Relaxed point defects in HfSnO3 (R-3)

Each is one defect in a periodic cell, named by the atoms that it adds and removes. Nearby atoms may have rearranged, and its site needn't be the most stable one. Unless it was free, the lattice is the bulk crystal's, which may come from another functional.

Hf in place of one Sn atom (Hf13O36Sn11, charge +1, atomic moments summing to 0.5 μB), loosely relaxed in r2SCAN+rVV10:
60
Lattice="-2.6881 -7.7598 6.7957 -8.0642 1.552 6.7957 -8.0642 -1.552 -6.7957" pbc="T T T"
O -9.794 -1.478 -4.471
Hf -8.069 -1.555 -3.35
O -11.697 -1.492 -2.332
O -6.303 -1.5 -2.255
O -8.9 -3.09 -2.235
Sn -10.768 -3.078 -1.164
Sn -5.344 -3.094 -1.143
Sn -10.763 -6.217 1.217
Sn -13.517 -1.588 1.16
Sn -2.616 -1.539 1.171
O -7.114 -3.246 2.199
O -9.985 -1.56 2.236
O -7.114 0.13 2.187
O -12.605 -6.177 2.338
O -7.237 -6.243 2.307
O -9.838 -4.635 2.35
O -4.399 -4.641 2.284
O -12.556 -3.173 2.311
O -15.317 -1.556 2.342
O -4.457 -1.554 2.257
O -12.544 0.053 2.318
O -9.835 -7.81 2.356
O -15.211 -4.584 2.367
O -1.747 -3.134 2.371
Hf -8.037 -1.553 2.798
Hf -5.303 -3.139 3.317
Hf -5.302 0.04 3.303
Hf -8.093 -7.784 3.436
Hf -13.407 -7.744 3.393
Hf -8.039 -4.737 3.383
Hf -2.654 -4.631 3.44
Hf -10.837 -3.135 3.358
Hf -10.823 0.019 3.371
Hf -13.47 -4.667 3.469
Hf -16.125 -3.088 3.485
O -6.373 -1.547 4.113
O -8.866 -2.96 4.263
O -8.87 -0.161 4.274
O -6.277 -4.595 4.446
O -11.687 -7.809 4.528
O -6.291 -7.827 4.51
O -14.271 -6.229 4.526
O -8.869 -6.191 4.541
O -3.488 -6.23 4.517
O -17.049 -4.613 4.541
O -11.666 -4.584 4.529
O -3.644 -3.152 4.502
O -14.356 -3.146 4.546
O -11.572 -1.558 4.482
Sn -16.128 -6.268 5.628
Sn -5.377 -6.176 5.607
Sn -10.759 -6.229 5.651
Sn -8.447 -1.637 6.057
Sn -13.434 -4.678 7.984
Sn -8.043 -4.573 7.984
O -7.105 -6.207 9.042
O -12.519 -6.247 9.132
O -9.903 -4.625 9.1
Hf -10.725 -6.144 10.168
O -8.966 -6.275 11.234

Sn in place of one O atom (Hf12O35Sn13, charge +4), loosely relaxed in r2SCAN+rVV10:
60
Lattice="-2.6881 -7.7598 6.7957 -8.0642 1.552 6.7957 -8.0642 -1.552 -6.7957" pbc="T T T"
O -9.985 -1.545 -4.8
Hf -8.191 -1.579 -4.102
O -8.516 -2.861 -2.354
O -11.631 -1.508 -2.34
Sn -10.705 -3.014 -1.2
Sn -7.321 -1.496 -1.219
Sn -10.753 -6.078 1.005
Sn -13.309 -1.574 1.073
Sn -2.916 -1.781 1.164
Sn -8.08 -1.46 1.474
O -9.757 -7.853 2.015
O -7.105 -6.133 2.132
O -15.218 -1.62 2.118
O -12.528 -6.291 2.221
O -9.761 -4.551 2.166
O -12.459 -3.226 2.155
O -15.224 -4.634 2.279
O -7.106 -3.062 2.291
O -9.939 -1.462 2.28
O -4.367 -4.498 2.414
O -4.635 -1.523 2.359
O -12.587 -0.058 2.421
O -7.197 0.11 2.389
O -1.765 -3.016 2.514
Hf -7.98 -7.607 3.062
Hf -13.403 -4.728 3.216
Hf -13.475 -7.788 3.307
Hf -8.041 -4.582 3.331
Hf -10.732 -3.121 3.26
Hf -16.036 -3.123 3.383
Hf -5.359 -3.056 3.529
Hf -5.418 0.035 3.49
Hf -2.65 -4.6 3.592
Hf -10.812 0.015 3.557
O -8.928 -6.238 4.246
O -11.51 -8.016 4.272
O -14.136 -6.244 4.432
O -11.659 -4.581 4.398
O -14.255 -3.248 4.418
O -8.993 -3.163 4.4
O -6.463 -7.791 4.451
O -6.348 -4.6 4.472
O -11.524 -1.679 4.538
O -3.557 -6.143 4.639
O -16.961 -4.523 4.569
O -3.633 -3.074 4.641
O -6.255 -1.516 4.568
O -9.049 0.06 4.598
Sn -10.717 -6.156 5.396
Sn -15.977 -6.178 5.619
Sn -5.517 -6.2 5.653
Sn -8.121 -1.61 5.672
Sn -13.116 -2.173 5.775
Sn -8.221 -4.689 8.024
Sn -13.16 -4.585 8.073
O -7.189 -6.246 9.141
O -12.551 -6.237 9.239
O -9.999 -4.607 9.236
Hf -10.8 -6.144 10.388
O -8.984 -6.211 11.37

Sn in place of one O atom (Hf12O35Sn13, charge -2), loosely relaxed in r2SCAN+rVV10:
60
Lattice="-2.6881 -7.7598 6.7957 -8.0642 1.552 6.7957 -8.0642 -1.552 -6.7957" pbc="T T T"
O -9.784 -1.49 -4.349
Hf -8.079 -1.525 -3.173
O -8.97 -3.098 -2.155
O -11.728 -1.503 -2.22
Sn -10.849 -3.126 -1.097
Sn -6.022 -1.027 -0.928
Sn -4.903 -3.563 -0.822
Sn -7.933 -1.525 0.963
Sn -10.884 -6.293 1.228
Sn -13.497 -1.529 1.327
Sn -2.58 -1.544 1.262
O -6.889 -3.172 2.039
O -10.644 -1.487 2.039
O -7.324 -6.127 2.06
O -9.9 -4.559 2.093
O -4.386 -4.677 2.341
O -7.065 0.096 2.256
O -9.91 -7.808 2.436
O -12.684 -6.233 2.368
O -15.265 -4.599 2.447
O -12.728 -3.216 2.35
O -1.718 -3.162 2.435
O -4.404 -1.54 2.371
O -12.762 0.085 2.481
O -15.262 -1.51 2.587
Hf -8.072 -4.495 3.068
Hf -10.849 -3.072 3.213
Hf -8.066 -7.535 3.333
Hf -5.319 -3.123 3.343
Hf -10.849 -0.015 3.334
Hf -5.39 -0.01 3.383
Hf -13.467 -7.784 3.5
Hf -2.656 -4.691 3.468
Hf -13.476 -4.699 3.551
Hf -16.11 -3.102 3.608
O -8.954 -2.958 4.08
O -6.193 -7.572 4.203
O -8.898 -5.897 4.301
O -6.385 -4.563 4.343
O -11.669 -4.553 4.449
O -6.232 -1.592 4.419
O -9.023 -0.004 4.358
O -3.51 -6.267 4.493
O -11.759 -7.747 4.607
O -14.342 -6.266 4.599
O -17.079 -4.63 4.639
O -3.643 -3.233 4.55
O -11.405 -1.597 4.55
O -14.395 -3.293 4.702
Sn -8.13 -1.595 5.442
Sn -5.442 -6.136 5.497
Sn -10.552 -6.197 5.615
Sn -16.194 -6.309 5.676
Sn -13.369 -4.675 7.889
Sn -8.028 -4.62 8.052
O -12.463 -6.355 8.982
O -9.883 -4.649 9.124
O -7.132 -6.243 9.152
Hf -10.78 -6.251 10.114
O -9.032 -6.312 11.299

Sn in place of one O atom (Hf12O35Sn13, charge -4), loosely relaxed in r2SCAN+rVV10:
60
Lattice="-2.6881 -7.7598 6.7957 -8.0642 1.552 6.7957 -8.0642 -1.552 -6.7957" pbc="T T T"
O -9.661 -1.289 -4.428
Hf -8.085 -1.561 -3.341
O -8.999 -3.119 -2.309
O -11.662 -1.56 -2.235
Sn -10.774 -3.184 -1.18
Sn -6.056 -1.308 -0.988
Sn -3.526 -0.91 0.451
Sn -7.943 -1.428 1.043
Sn -10.899 -6.313 1.266
Sn -13.354 -1.56 1.359
O -10.795 -1.529 2.001
O -7.292 -6.119 2.124
O -9.909 -4.569 2.12
O -6.967 -3.129 2.052
O -4.468 -4.688 2.342
O -4.629 -1.441 2.3
O -7.031 0.133 2.301
O -9.814 -7.785 2.442
O -12.644 -6.208 2.435
O -15.195 -4.717 2.438
O -12.769 -3.251 2.461
O -12.748 0.117 2.516
O -15.173 -1.556 2.553
Hf -8.069 -4.483 3.097
Hf -10.88 -3.105 3.238
Hf -2.639 -4.667 3.343
Hf -5.333 -3.073 3.304
Hf -10.823 -0.016 3.301
Hf -8.012 -7.521 3.412
Hf -13.397 -7.803 3.495
Hf -16.127 -3.16 3.498
Hf -5.389 0.025 3.491
Hf -13.518 -4.718 3.707
O -8.977 -2.961 4.108
O -6.159 -7.597 4.287
O -6.428 -4.477 4.336
O -8.893 -5.912 4.353
O -3.617 -3.173 4.427
O -9.01 -0.029 4.362
O -3.507 -6.266 4.486
O -11.633 -4.587 4.507
O -11.312 -1.586 4.53
O -6.227 -1.581 4.485
O -11.671 -7.798 4.637
O -17.154 -4.656 4.629
O -14.298 -6.351 4.701
O -14.618 -3.53 4.769
Sn -8.161 -1.606 5.494
Sn -5.363 -6.027 5.571
Sn -16.203 -6.221 5.699
Sn -10.556 -6.225 5.65
Sn -12.325 -1.965 6.362
Sn -13.394 -4.656 7.832
Sn -8.01 -4.661 8.066
O -12.453 -6.373 8.991
O -9.896 -4.719 9.096
O -9.633 -1.883 9.096
O -7.123 -6.221 9.237
Hf -10.79 -6.23 10.166
O -9.058 -6.279 11.38

Sn in place of one O atom (Hf12O35Sn13, charge +3, atomic moments summing to 0.5 μB), relaxed in r2SCAN+rVV10:
60
Lattice="-2.6881 -7.7598 6.7957 -8.0642 1.552 6.7957 -8.0642 -1.552 -6.7957" pbc="T T T"
O -9.933 -1.521 -4.62
Hf -8.263 -1.549 -3.63
O -8.866 -3.004 -2.329
O -11.698 -1.497 -2.305
Sn -10.72 -3.046 -1.169
Sn -5.221 -3.45 -1.077
Sn -10.848 -6.149 1.119
Sn -13.466 -1.656 1.129
Sn -2.827 -1.672 1.219
Sn -8.076 -1.544 1.259
O -7.14 -6.098 2.086
O -9.847 -7.862 2.18
O -12.682 -6.246 2.231
O -12.5 -3.221 2.249
O -15.261 -4.566 2.305
O -9.942 -1.578 2.339
O -4.632 -1.536 2.347
O -12.533 -0.064 2.267
O -9.815 -4.723 2.352
O -4.411 -4.537 2.356
O -7.148 -3.163 2.362
O -1.762 -3.104 2.372
O -15.191 -1.504 2.411
O -7.211 0.063 2.391
Hf -7.978 -7.66 2.848
Hf -13.482 -4.688 3.311
Hf -13.571 -7.749 3.365
Hf -8.043 -4.628 3.416
Hf -10.759 -3.176 3.35
Hf -10.778 -0.073 3.444
Hf -2.669 -4.613 3.48
Hf -16.115 -3.073 3.467
Hf -5.373 -3.083 3.477
Hf -5.458 0.004 3.495
O -6.546 -7.891 4.443
O -11.694 -7.83 4.355
O -8.787 -6.46 4.403
O -14.288 -6.217 4.477
O -6.303 -4.654 4.509
O -11.729 -4.645 4.453
O -14.341 -3.227 4.515
O -9.019 -3.242 4.501
O -11.569 -1.662 4.53
O -3.521 -6.158 4.576
O -17.035 -4.563 4.551
O -3.623 -3.119 4.554
O -6.265 -1.568 4.566
O -9.075 0.064 4.56
Sn -10.887 -6.248 5.498
Sn -16.119 -6.197 5.629
Sn -5.316 -6.138 5.628
Sn -8.134 -1.589 5.651
Sn -8.029 -7.84 6.057
Sn -13.204 -4.575 7.974
Sn -8.18 -4.636 8.027
O -7.249 -6.266 9.127
O -10.007 -4.642 9.147
O -12.616 -6.231 9.222
Hf -10.807 -6.195 10.272
O -9.042 -6.234 11.353

Sn in place of one O atom (Hf12O35Sn13, charge +1, atomic moments summing to 0.6 μB), loosely relaxed in r2SCAN+rVV10:
60
Lattice="-2.6881 -7.7598 6.7957 -8.0642 1.552 6.7957 -8.0642 -1.552 -6.7957" pbc="T T T"
O -9.843 -1.509 -4.476
Hf -8.132 -1.524 -3.415
O -11.697 -1.458 -2.25
O -8.868 -3.031 -2.237
Sn -10.754 -3.04 -1.132
Sn -5.793 -0.834 -0.973
Sn -10.875 -6.201 1.072
Sn -13.54 -1.603 1.157
Sn -8.027 -1.445 1.225
Sn -2.732 -1.61 1.263
O -9.892 -7.872 2.144
O -7.147 -6.122 2.078
O -9.809 -4.598 2.118
O -12.684 -6.236 2.223
O -12.557 -3.18 2.216
O -7.067 -3.071 2.246
O -9.95 -1.494 2.243
O -15.267 -4.569 2.341
O -12.554 -0.02 2.253
O -4.403 -4.567 2.383
O -4.533 -1.515 2.415
O -7.207 0.084 2.436
O -1.757 -3.14 2.453
O -15.224 -1.522 2.47
Hf -8.069 -7.654 2.947
Hf -8.044 -4.59 3.237
Hf -10.751 -3.136 3.208
Hf -13.466 -4.68 3.329
Hf -13.497 -7.755 3.391
Hf -10.811 -0.042 3.426
Hf -2.687 -4.636 3.548
Hf -16.116 -3.092 3.524
Hf -5.361 -3.072 3.459
Hf -5.429 0.021 3.491
O -8.886 -6.184 4.206
O -9.002 -3.173 4.339
O -11.693 -7.75 4.427
O -11.663 -4.595 4.359
O -6.355 -4.622 4.433
O -6.581 -7.882 4.456
O -14.266 -6.202 4.486
O -11.507 -1.67 4.472
O -3.585 -6.181 4.62
O -17.041 -4.586 4.619
O -14.331 -3.266 4.562
O -3.638 -3.124 4.597
O -6.257 -1.562 4.553
O -9.097 0.043 4.572
Sn -10.671 -6.163 5.456
Sn -5.538 -6.212 5.597
Sn -8.156 -1.64 5.599
Sn -16.062 -6.208 5.661
Sn -13.08 -2.094 5.809
Sn -13.213 -4.622 7.977
Sn -8.182 -4.65 8.059
O -7.22 -6.243 9.165
O -9.992 -4.653 9.224
O -12.58 -6.226 9.254
Hf -10.813 -6.195 10.357
O -9.025 -6.242 11.4

Sn in place of one O atom (Hf12O35Sn13, charge -1, atomic moments summing to 0.6 μB), loosely relaxed in r2SCAN+rVV10:
60
Lattice="-2.6881 -7.7598 6.7957 -8.0642 1.552 6.7957 -8.0642 -1.552 -6.7957" pbc="T T T"
O -9.814 -1.498 -4.434
Hf -8.114 -1.523 -3.295
O -11.711 -1.477 -2.264
O -8.949 -3.071 -2.212
Sn -10.822 -3.081 -1.13
Sn -6.07 -1.064 -0.953
Sn -8.039 -1.467 1.081
Sn -10.855 -6.236 1.163
Sn -2.653 -1.588 1.247
Sn -13.537 -1.543 1.257
O -7.274 -6.123 2.079
O -9.855 -4.55 2.112
O -7.024 -3.077 2.16
O -10.168 -1.485 2.203
O -9.885 -7.849 2.298
O -12.683 -6.219 2.275
O -12.626 -3.155 2.297
O -7.159 0.055 2.349
O -15.261 -4.573 2.383
O -4.414 -4.642 2.352
O -1.738 -3.159 2.427
O -4.465 -1.536 2.37
O -12.633 0.034 2.381
O -15.255 -1.519 2.523
Hf -8.063 -7.597 3.195
Hf -8.067 -4.544 3.163
Hf -10.791 -3.089 3.259
Hf -13.482 -7.76 3.412
Hf -13.459 -4.672 3.44
Hf -5.349 -3.103 3.377
Hf -10.807 -0.012 3.414
Hf -5.408 -0.003 3.413
Hf -2.683 -4.665 3.485
Hf -16.115 -3.102 3.573
O -6.313 -7.664 4.313
O -8.908 -6.024 4.271
O -8.97 -3.075 4.271
O -11.666 -4.587 4.403
O -6.369 -4.586 4.38
O -11.741 -7.742 4.499
O -14.312 -6.232 4.512
O -3.545 -6.225 4.546
O -11.453 -1.613 4.528
O -6.224 -1.578 4.486
O -9.035 0.035 4.507
O -17.073 -4.612 4.62
O -14.372 -3.288 4.634
O -3.648 -3.181 4.552
Sn -5.482 -6.162 5.544
Sn -8.115 -1.609 5.543
Sn -10.603 -6.206 5.564
Sn -16.123 -6.262 5.653
Sn -13.001 -2.077 5.944
Sn -13.317 -4.692 7.897
Sn -8.102 -4.621 8.039
O -12.476 -6.313 9.103
O -7.182 -6.248 9.128
O -9.921 -4.653 9.17
Hf -10.79 -6.224 10.233
O -9.011 -6.286 11.331

Sn in place of one O atom (Hf12O35Sn13, charge -3, atomic moments summing to 0.6 μB), loosely relaxed in r2SCAN+rVV10:
60
Lattice="-2.6881 -7.7598 6.7957 -8.0642 1.552 6.7957 -8.0642 -1.552 -6.7957" pbc="T T T"
O -9.668 -1.29 -4.463
Hf -8.094 -1.533 -3.37
O -8.958 -3.1 -2.309
O -11.662 -1.548 -2.268
Sn -10.757 -3.151 -1.183
Sn -6.117 -1.133 -0.923
Sn -3.501 -1.13 0.453
Sn -7.965 -1.474 1.069
Sn -10.861 -6.271 1.232
Sn -13.347 -1.528 1.339
O -9.874 -4.556 2.142
O -6.94 -3.153 2.074
O -10.693 -1.481 2.088
O -7.274 -6.109 2.15
O -4.606 -1.478 2.286
O -7.081 0.094 2.335
O -9.816 -7.758 2.412
O -12.632 -6.208 2.384
O -15.192 -4.682 2.415
O -4.42 -4.715 2.36
O -12.698 -3.256 2.367
O -15.167 -1.525 2.517
O -12.742 0.112 2.547
Hf -8.056 -4.479 3.151
Hf -10.852 -3.093 3.252
Hf -5.298 -3.102 3.312
Hf -8.031 -7.514 3.401
Hf -2.606 -4.678 3.386
Hf -10.851 -0.022 3.422
Hf -13.416 -7.804 3.451
Hf -16.107 -3.124 3.468
Hf -5.39 0.004 3.461
Hf -13.482 -4.721 3.588
O -8.963 -2.944 4.144
O -6.192 -7.583 4.33
O -8.898 -5.906 4.373
O -6.383 -4.501 4.376
O -3.584 -3.177 4.447
O -9.028 -0.03 4.442
O -3.488 -6.257 4.543
O -11.652 -4.572 4.499
O -6.194 -1.6 4.482
O -11.699 -7.782 4.597
O -14.297 -6.3 4.629
O -17.06 -4.63 4.628
O -11.448 -1.632 4.578
O -14.426 -3.345 4.682
Sn -8.103 -1.607 5.529
Sn -10.602 -6.214 5.633
Sn -5.367 -6.057 5.58
Sn -16.163 -6.249 5.685
Sn -12.958 -2.125 6.044
Sn -13.373 -4.724 7.936
Sn -8.047 -4.652 8.06
O -12.476 -6.377 9.079
O -9.897 -4.738 9.134
O -9.627 -1.868 9.119
O -7.139 -6.243 9.183
Hf -10.791 -6.246 10.219
O -9.033 -6.303 11.377

One interstitial Sn atom (Hf28O84Sn29, charge +2), relaxed in r2SCAN+rVV10:
141
Lattice="10.7522 9.3117 0 -2.6881 13.9676 0 2.6881 7.7598 13.5914" pbc="T T T"
Sn 0.019 3.107 1.208
Sn 2.708 7.744 1.178
Sn 8.092 7.758 1.19
Sn 0 12.426 1.181
Sn 5.412 12.432 1.18
Sn 2.709 17.082 1.189
Sn 8.077 17.073 1.193
O 0.951 4.707 2.297
O 3.632 6.149 2.29
O 0.857 7.763 2.285
O 6.234 7.761 2.284
O 3.64 9.356 2.262
O 9.012 9.365 2.296
O 0.934 10.813 2.263
O 6.322 10.815 2.281
O 3.549 12.429 2.263
O 8.92 12.425 2.298
O 0.944 14.02 2.284
O 6.331 14.027 2.292
O -1.748 15.467 2.297
O 3.635 15.472 2.283
O 9.008 15.47 2.297
O 0.856 17.076 2.295
O 6.23 17.08 2.295
O 3.641 18.677 2.292
O 9.008 18.678 2.288
O 6.32 20.121 2.294
O 8.913 21.736 2.297
Hf 2.708 10.866 3.319
Hf 2.711 4.654 3.396
Hf 0.022 6.211 3.375
Hf 5.398 6.208 3.368
Hf 0.019 9.314 3.373
Hf 5.398 9.314 3.367
Hf 8.082 10.867 3.373
Hf 2.708 13.972 3.369
Hf 8.087 13.976 3.397
Hf 0.02 15.521 3.373
Hf 5.396 15.526 3.371
Hf 5.397 18.627 3.398
Hf 8.081 20.178 3.375
Hf 8.077 23.283 3.399
O 1.789 9.377 4.448
O 4.459 10.814 4.445
O 1.879 12.408 4.447
O 1.786 6.166 4.477
O 4.558 7.763 4.466
O 7.15 9.373 4.472
O 9.837 10.815 4.48
O 7.239 12.417 4.477
O -0.901 14.018 4.48
O 4.47 14.02 4.469
O 9.849 14.03 4.482
O 1.78 15.462 4.47
O 7.153 15.476 4.48
O -0.812 17.067 4.479
O 4.557 17.069 4.477
O 9.947 17.077 4.474
O 1.789 18.68 4.479
O 7.162 18.68 4.481
O 4.465 20.13 4.476
O 9.849 20.129 4.472
O 7.244 21.724 4.481
Sn 2.713 7.769 5.539
Sn 0.025 12.416 5.539
Sn 5.387 12.416 5.537
Sn 10.772 12.419 5.578
Sn 2.705 17.07 5.565
Sn 8.089 17.074 5.566
Sn 5.389 21.732 5.565
Sn 2.697 10.878 7.541
Sn 5.533 9.274 8
Sn 8.052 13.969 7.99
Sn 2.652 14.138 8
Sn 10.639 18.529 7.992
Sn 0.008 18.639 7.994
Sn 5.369 18.632 8.006
Sn 8.071 23.29 7.99
O 3.411 9.464 9.09
O 6.309 10.884 9.122
O 1.108 10.956 9.087
O 3.55 12.205 9.092
O 8.977 12.363 9.108
O 0.867 14.008 9.119
O 6.161 13.962 9.094
O 11.588 13.992 9.105
O 3.593 15.624 9.107
O 8.984 15.576 9.104
O 0.927 17.034 9.117
O 6.272 17.007 9.122
O 11.641 17.044 9.11
O 8.872 18.596 9.091
O 3.519 18.665 9.132
O 6.328 20.224 9.123
O 0.94 20.286 9.093
O 3.659 21.679 9.102
O 9.028 21.652 9.084
O 6.217 23.289 9.113
O 9.006 24.889 9.11
Hf 2.667 7.766 10.168
Hf 5.39 12.408 10.176
Hf 5.35 15.517 10.221
Hf 10.729 15.513 10.219
Hf 8.028 17.048 10.204
Hf 2.677 17.128 10.223
Hf 2.691 20.212 10.224
Hf 8.087 20.169 10.209
Hf 5.422 21.723 10.214
Hf 10.759 21.757 10.167
Hf 5.403 24.83 10.232
Hf 10.747 24.87 10.233
Hf 8.064 26.395 10.168
Hf 2.687 10.874 10.627
O 4.467 13.93 11.229
O 9.903 20.196 11.217
O 1.756 21.773 11.226
O 7.115 12.368 11.272
O 9.914 13.964 11.289
O 1.757 15.624 11.319
O 7.113 15.55 11.289
O 12.518 15.608 11.266
O 4.434 17.016 11.313
O 9.79 17.006 11.302
O 7.252 18.624 11.301
O 1.836 18.675 11.297
O 4.448 20.262 11.312
O 7.182 21.675 11.288
O 4.579 23.27 11.313
O 9.933 23.269 11.269
O 7.155 24.901 11.295
O 9.811 26.353 11.296
O 1.821 9.262 11.397
O 4.512 10.93 11.404
O 1.722 12.426 11.399
Sn 8.065 13.957 12.41
Sn 5.383 18.635 12.415
Sn 8.086 23.296 12.41
Sn 10.727 27.963 12.413
Sn 2.696 14.082 12.467
Sn 10.647 18.585 12.458
Sn 2.777 23.223 12.466
